Relaxed structures: FrScTe2

In FrScTe2, every Sc atom was replaced by Ga, Y or In. Each began in the structure of FrScTe2, and the atoms and the lattice relaxed within its symmetry.

FrScTe2 (P63/mmc), relaxed in LDA (our DFT code):
{"group": "P6_3/mmc", "cell": {"a": 4.227, "c": 17.485}, "sites": [["Fr", "2c", "1/3", "2/3", 0.25], ["Sc", "2a", 0, 0, 0], ["Te", "4f", "1/3", "2/3", 0.5902]]}

FrScTe2 (P63/mmc), relaxed in r2SCAN+SOC (our DFT code):
{"group": "P6_3/mmc", "cell": {"a": 4.362, "c": 17.961}, "sites": [["Fr", "2c", "1/3", "2/3", 0.25], ["Sc", "2a", 0, 0, 0], ["Te", "4f", "1/3", "2/3", 0.5886]]}

FrGaTe2 (P63/mmc), relaxed in PBEsol (VASP):
{"group": "P6_3/mmc", "cell": {"a": 4.185, "c": 17.839}, "sites": [["Fr", "2c", "1/3", "2/3", 0.25], ["Ga", "2a", 0, 0, 0], ["Te", "4f", "1/3", "2/3", 0.5859]]}

FrGaTe2 (P63/mmc), relaxed in r2SCAN (our DFT code):
{"group": "P6_3/mmc", "cell": {"a": 4.249, "c": 18.098}, "sites": [["Fr", "2c", "1/3", "2/3", 0.25], ["Ga", "2a", 0, 0, 0], ["Te", "4f", "1/3", "2/3", 0.5845]]}

FrGaTe2 (P63/mmc), relaxed in LDA (our DFT code):
{"group": "P6_3/mmc", "cell": {"a": 4.128, "c": 17.702}, "sites": [["Fr", "2c", "1/3", "2/3", 0.25], ["Ga", "2a", 0, 0, 0], ["Te", "4f", "1/3", "2/3", 0.5863]]}

FrGaTe2 (P63/mmc), relaxed in r2SCAN+SOC (our DFT code):
{"group": "P6_3/mmc", "cell": {"a": 4.256, "c": 18.076}, "sites": [["Fr", "2c", "1/3", "2/3", 0.25], ["Ga", "2a", 0, 0, 0], ["Te", "4f", "1/3", "2/3", 0.5848]]}

FrYTe2 (P63/mmc), relaxed in PBEsol (VASP):
{"group": "P6_3/mmc", "cell": {"a": 4.469, "c": 17.823}, "sites": [["Fr", "2c", "1/3", "2/3", 0.25], ["Te", "4f", "1/3", "2/3", 0.5944], ["Y", "2a", 0, 0, 0]]}

FrYTe2 (P63/mmc), relaxed in LDA (our DFT code):
{"group": "P6_3/mmc", "cell": {"a": 4.413, "c": 17.628}, "sites": [["Fr", "2c", "1/3", "2/3", 0.25], ["Te", "4f", "1/3", "2/3", 0.5951], ["Y", "2a", 0, 0, 0]]}

FrYTe2 (P63/mmc), relaxed in r2SCAN+SOC (our DFT code):
{"group": "P6_3/mmc", "cell": {"a": 4.547, "c": 18.129}, "sites": [["Fr", "2c", "1/3", "2/3", 0.25], ["Te", "4f", "1/3", "2/3", 0.5932], ["Y", "2a", 0, 0, 0]]}

FrInTe2 (P63/mmc), relaxed in LDA (our DFT code):
{"group": "P6_3/mmc", "cell": {"a": 4.343, "c": 17.578}, "sites": [["Fr", "2c", "1/3", "2/3", 0.25], ["In", "2a", 0, 0, 0], ["Te", "4f", "1/3", "2/3", 0.591]]}

FrInTe2 (P63/mmc), relaxed in r2SCAN+SOC (our DFT code):
{"group": "P6_3/mmc", "cell": {"a": 4.454, "c": 18.088}, "sites": [["Fr", "2c", "1/3", "2/3", 0.25], ["In", "2a", 0, 0, 0], ["Te", "4f", "1/3", "2/3", 0.5894]]}

FrYTe2 (P63/mmc), held on the lattice of FrScTe2, relaxed in HSE06 (our DFT code):
{"group": "P6_3/mmc", "cell": {"a": 4.359, "c": 17.881}, "sites": [["Fr", "2c", "1/3", "2/3", 0.25], ["Te", "4f", "1/3", "2/3", 0.5964], ["Y", "2a", 0, 0, 0]]}

FrYTe2 (P63/mmc), held on the lattice of FrScTe2, relaxed in PBEsol (VASP):
{"group": "P6_3/mmc", "cell": {"a": 4.291, "c": 17.656}, "sites": [["Fr", "2c", "1/3", "2/3", 0.25], ["Te", "4f", "1/3", "2/3", 0.5976], ["Y", "2a", 0, 0, 0]]}

FrYTe2 (P63/mmc), held on the lattice of FrScTe2, relaxed in r2SCAN (our DFT code):
{"group": "P6_3/mmc", "cell": {"a": 4.364, "c": 17.974}, "sites": [["Fr", "2c", "1/3", "2/3", 0.25], ["Te", "4f", "1/3", "2/3", 0.5962], ["Y", "2a", 0, 0, 0]]}

FrYTe2 (P63/mmc), held on the lattice of FrScTe2, relaxed in LDA (our DFT code):
{"group": "P6_3/mmc", "cell": {"a": 4.23, "c": 17.476}, "sites": [["Fr", "2c", "1/3", "2/3", 0.25], ["Te", "4f", "1/3", "2/3", 0.5982], ["Y", "2a", 0, 0, 0]]}

FrYTe2 (P63/mmc), held on the lattice of FrScTe2, relaxed in r2SCAN+SOC (our DFT code):
{"group": "P6_3/mmc", "cell": {"a": 4.363, "c": 17.958}, "sites": [["Fr", "2c", "1/3", "2/3", 0.25], ["Te", "4f", "1/3", "2/3", 0.5963], ["Y", "2a", 0, 0, 0]]}
